Relaxed structures: Pm-3n Nb3Pt(110) on Pnma Ir2Si(010)

1 cell of Nb3Pt(110) on 1 of Ir2Si(010), with [001] along [100]; the film is strained by +4.8% and +2.1% in the plane and −3.7% along its normal. The learned potential PET-MAD placed the film on the substrate, for up to three pairs of terminations. DFT then relaxed up to 6 Å on each side of the interface, with the rest of the substrate held and the rest of the film rigid, and the same atoms of each slab alone.

The interface (24 Ir, 24 Nb, 8 Pt and 12 Si atoms), relaxed in r2SCAN+rVV10:
68
Lattice="5.2647 0 0 0 7.6457 0 0 0 38.4" pbc="T T F"
Si 3.662 4.52 6.926
Si 1.029 6.944 6.923
Ir 0.088 1.531 7.036
Ir 2.719 2.288 7.035
Ir 0.838 4.392 7.011
Ir 3.469 7.077 7.011
Si 4.168 0.748 8.923
Si 1.532 3.071 8.923
Ir 1.758 0.502 8.978
Ir 4.388 3.322 8.982
Ir 2.515 5.404 8.957
Ir 5.148 6.066 8.96
Ir 0.116 1.551 10.913
Ir 2.747 2.275 10.913
Ir 0.857 4.373 10.941
Si 3.695 4.596 10.943
Si 1.063 6.875 10.943
Ir 3.487 7.098 10.941
Ir 1.775 0.591 12.928
Ir 4.407 3.235 12.928
Ir 2.505 5.352 12.899
Ir 5.137 6.119 12.899
Si 4.184 0.788 12.951
Si 1.551 3.038 12.951
Ir 0.837 4.425 14.872
Si 3.696 4.602 14.866
Si 1.063 6.869 14.866
Ir 3.469 7.046 14.871
Ir 0.058 1.521 15.003
Ir 2.69 2.305 15.003
Ir 1.757 0.414 16.898
Si 4.222 0.477 16.941
Si 1.59 3.348 16.941
Ir 4.39 3.411 16.898
Ir 2.616 5.486 17.086
Ir 5.249 5.984 17.088
Nb 0.313 1.911 18.794
Nb 2.946 1.913 18.795
Nb 4.171 4.856 19.246
Nb 1.539 6.615 19.246
Pt 1.588 3.85 20.399
Pt 4.22 7.621 20.398
Nb 1.583 0.879 21.196
Nb 4.215 2.946 21.195
Nb 0.269 5.729 22.061
Nb 2.901 5.742 22.061
Nb 4.206 0.997 22.97
Nb 1.575 2.831 22.972
Pt 1.571 0 23.843
Pt 4.207 3.822 23.84
Nb 1.573 4.787 24.719
Nb 4.204 6.689 24.711
Nb 0.257 1.911 25.597
Nb 2.891 1.915 25.597
Nb 4.208 4.785 26.475
Nb 1.571 6.691 26.482
Pt 4.205 0.028 27.383
Pt 1.571 3.798 27.384
Nb 1.567 1.047 28.231
Nb 4.201 2.78 28.227
Nb 0.257 5.725 29.017
Nb 2.889 5.744 29.014
Nb 4.201 0.906 30.121
Nb 1.563 2.925 30.124
Pt 1.563 0.159 30.674
Pt 4.187 3.666 30.677
Nb 1.494 5.403 31.569
Nb 4.121 6.073 31.56

The strained slab of Pm-3n Nb3Pt(110) alone (24 Nb and 8 Pt atoms), relaxed in r2SCAN+rVV10:
32
Lattice="5.2647 0 0 0 7.6457 0 0 0 25.92" pbc="T T F"
Nb 0.255 1.913 6.616
Nb 2.882 1.92 6.619
Nb 4.208 4.838 7.252
Nb 1.576 6.643 7.253
Pt 1.563 3.944 7.912
Pt 4.198 7.538 7.914
Nb 1.563 0.929 8.889
Nb 4.194 2.903 8.884
Nb 0.243 5.739 9.821
Nb 2.876 5.739 9.822
Nb 4.196 0.966 10.665
Nb 1.565 2.871 10.667
Pt 1.562 0.004 11.575
Pt 4.197 3.826 11.572
Nb 4.194 6.693 12.444
Nb 1.563 4.791 12.451
Nb 0.247 1.915 13.329
Nb 2.881 1.919 13.33
Nb 4.198 4.789 14.207
Nb 1.561 6.695 14.214
Pt 4.196 0.032 15.116
Pt 1.562 3.802 15.117
Nb 1.557 1.051 15.963
Nb 4.191 2.784 15.96
Nb 0.247 5.729 16.749
Nb 2.879 5.748 16.746
Nb 4.192 0.91 17.853
Nb 1.554 2.929 17.857
Pt 1.553 0.162 18.406
Pt 4.177 3.67 18.409
Nb 1.484 5.407 19.301
Nb 4.112 6.077 19.292

The interface (24 Ir, 24 Nb, 8 Pt and 12 Si atoms), relaxed in r2SCAN+rVV10:
68
Lattice="5.2647 0 0 0 7.6457 0 0 0 38.4" pbc="T T F"
Si 3.662 4.52 7.003
Si 1.029 6.944 7.001
Ir 0.088 1.531 7.114
Ir 2.719 2.288 7.112
Ir 0.838 4.392 7.089
Ir 3.469 7.077 7.089
Si 4.168 0.748 9.001
Si 1.532 3.071 9.001
Ir 2.515 5.404 9.035
Ir 5.148 6.066 9.037
Ir 1.758 0.502 9.056
Ir 4.388 3.322 9.06
Ir 0.116 1.551 10.991
Ir 2.747 2.275 10.991
Ir 0.857 4.373 11.019
Si 3.695 4.596 11.021
Si 1.063 6.875 11.021
Ir 3.487 7.098 11.018
Ir 1.781 0.566 12.974
Si 4.173 0.771 12.996
Si 1.54 3.055 12.996
Ir 4.414 3.26 12.974
Ir 2.507 5.362 13.022
Ir 5.14 6.109 13.021
Ir 0.128 1.565 14.928
Ir 2.761 2.26 14.928
Ir 0.838 4.361 15.018
Si 3.702 4.602 15.004
Si 1.07 6.868 15.004
Ir 3.471 7.109 15.017
Ir 1.691 0.565 16.967
Si 4.491 0.875 17.019
Si 1.856 2.951 17.018
Ir 4.322 3.26 16.969
Ir 2.422 5.446 16.994
Ir 5.054 6.026 16.994
Pt 0.854 4.113 18.777
Pt 3.487 7.359 18.776
Nb 3.552 4.641 19.293
Nb 0.921 6.831 19.291
Nb 2.188 1.907 20.014
Nb 4.82 1.92 20.009
Nb 0.923 4.887 21.252
Nb 3.556 6.585 21.252
Pt 0.903 0.092 21.997
Pt 3.535 3.734 22
Nb 3.53 1.007 22.831
Nb 0.898 2.82 22.828
Nb 2.195 5.734 23.773
Nb 4.829 5.737 23.774
Nb 0.881 0.962 24.651
Nb 3.509 2.868 24.658
Pt 3.509 0 25.532
Pt 0.88 3.822 25.529
Nb 3.511 4.787 26.409
Nb 0.877 6.688 26.401
Nb 2.196 1.909 27.3
Nb 4.829 1.91 27.296
Nb 0.874 4.787 28.217
Nb 3.507 6.687 28.222
Pt 0.878 0.042 28.938
Pt 3.51 3.779 28.935
Nb 3.51 0.991 30.093
Nb 0.875 2.838 30.09
Nb 2.194 5.728 30.687
Nb 4.827 5.729 30.693
Nb 0.878 0.751 31.479
Nb 3.506 3.073 31.489

The strained slab of Pm-3n Nb3Pt(110) alone (24 Nb and 8 Pt atoms), relaxed in r2SCAN+rVV10:
32
Lattice="5.2647 0 0 0 7.6457 0 0 0 25.92" pbc="T T F"
Pt 0.909 3.98 6.608
Pt 3.541 7.493 6.609
Nb 3.542 4.636 7.116
Nb 0.909 6.832 7.114
Nb 2.224 1.913 8.025
Nb 4.856 1.913 8.025
Nb 0.909 4.921 8.945
Nb 3.541 6.55 8.946
Pt 0.909 0.028 9.783
Pt 3.541 3.798 9.786
Nb 3.541 0.966 10.641
Nb 0.908 2.86 10.639
Nb 2.225 5.733 11.567
Nb 4.859 5.736 11.568
Nb 0.911 0.962 12.445
Nb 3.539 2.867 12.452
Pt 0.91 3.821 13.323
Pt 3.539 7.645 13.326
Nb 3.541 4.786 14.203
Nb 0.907 6.688 14.195
Nb 2.226 1.908 15.094
Nb 4.859 1.909 15.09
Nb 0.904 4.786 16.011
Nb 3.537 6.686 16.015
Pt 0.908 0.041 16.732
Pt 3.539 3.778 16.729
Nb 3.54 0.99 17.887
Nb 0.905 2.837 17.884
Nb 2.224 5.727 18.481
Nb 4.857 5.729 18.487
Nb 0.908 0.751 19.273
Nb 3.536 3.072 19.283

The interface (24 Ir, 24 Nb, 8 Pt and 12 Si atoms), relaxed in r2SCAN+rVV10:
68
Lattice="5.2647 0 0 0 7.6457 0 0 0 38.4" pbc="T T F"
Si 3.662 4.52 6.981
Si 1.029 6.944 6.978
Ir 0.088 1.531 7.091
Ir 2.719 2.288 7.09
Ir 0.838 4.392 7.066
Ir 3.469 7.077 7.066
Ir 1.758 0.502 9.033
Si 4.168 0.748 8.978
Si 1.532 3.071 8.978
Ir 4.388 3.322 9.037
Ir 2.515 5.404 9.012
Ir 5.148 6.066 9.014
Ir 0.116 1.551 10.968
Ir 2.747 2.275 10.968
Ir 0.857 4.373 10.996
Si 3.695 4.596 10.998
Si 1.063 6.875 10.998
Ir 3.487 7.098 10.995
Si 1.531 3.012 12.948
Ir 4.396 3.252 12.937
Ir 1.776 0.551 12.995
Si 4.163 0.77 13.02
Ir 2.513 5.355 12.97
Ir 5.141 6.098 12.992
Ir 0.061 1.615 14.948
Ir 0.851 4.349 14.918
Si 3.81 4.605 14.941
Ir 2.708 2.396 14.993
Si 1.057 6.832 14.975
Ir 3.492 7.044 14.998
Ir 1.719 0.596 16.806
Si 4.029 1.051 16.838
Ir 2.549 4.652 16.914
Ir 5.179 5.942 16.989
Si 1.567 2.782 17.806
Ir 4.55 3.219 17.964
Nb 2.954 6.579 18.465
Nb 0.218 0.44 18.846
Pt 2.864 1.647 19.556
Pt 0.303 5.436 19.63
Nb 2.941 4.469 20.143
Nb 0.273 2.592 20.372
Nb 1.647 7.317 21.25
Nb 4.252 7.339 21.272
Nb 2.949 2.632 22.092
Nb 0.311 4.455 22.137
Pt 0.323 1.628 23.009
Pt 2.936 5.406 22.958
Nb 2.944 0.657 23.869
Nb 0.313 6.402 23.877
Nb 1.631 3.529 24.755
Nb 4.261 3.526 24.755
Nb 0.31 0.66 25.64
Nb 2.947 6.4 25.633
Pt 2.946 1.614 26.511
Pt 0.311 5.437 26.514
Nb 0.309 2.541 27.423
Nb 2.94 4.517 27.421
Nb 4.266 7.343 28.231
Nb 1.635 7.351 28.232
Nb 2.94 2.559 29.129
Nb 0.306 4.49 29.133
Pt 0.307 1.5 30.125
Pt 2.938 5.547 30.122
Nb 2.95 0.618 30.762
Nb 0.315 6.43 30.763
Nb 1.63 3.515 31.467
Nb 4.257 3.53 31.463

The strained slab of Pm-3n Nb3Pt(110) alone (24 Nb and 8 Pt atoms), relaxed in r2SCAN+rVV10:
32
Lattice="5.2647 0 0 0 7.6457 0 0 0 25.92" pbc="T T F"
Nb 0.225 0.519 6.672
Nb 2.84 6.416 6.668
Pt 2.887 1.519 7.434
Pt 0.247 5.417 7.433
Nb 0.26 2.534 8.114
Nb 2.89 4.409 8.114
Nb 1.58 7.295 9.101
Nb 4.213 7.289 9.1
Nb 2.888 2.59 9.957
Nb 0.256 4.349 9.96
Pt 0.257 1.546 10.815
Pt 2.89 5.391 10.815
Nb 2.891 0.598 11.703
Nb 0.26 6.342 11.711
Nb 1.578 3.469 12.589
Nb 4.208 3.466 12.589
Nb 0.257 0.6 13.474
Nb 2.895 6.34 13.467
Pt 2.894 1.554 14.345
Pt 0.258 5.377 14.348
Nb 0.256 2.482 15.257
Nb 2.887 4.457 15.255
Nb 1.582 7.291 16.066
Nb 4.214 7.283 16.066
Nb 2.887 2.499 16.963
Nb 0.254 4.43 16.967
Pt 0.254 1.44 17.959
Pt 2.885 5.487 17.956
Nb 2.897 0.558 18.597
Nb 0.262 6.37 18.597
Nb 1.577 3.455 19.301
Nb 4.204 3.471 19.297
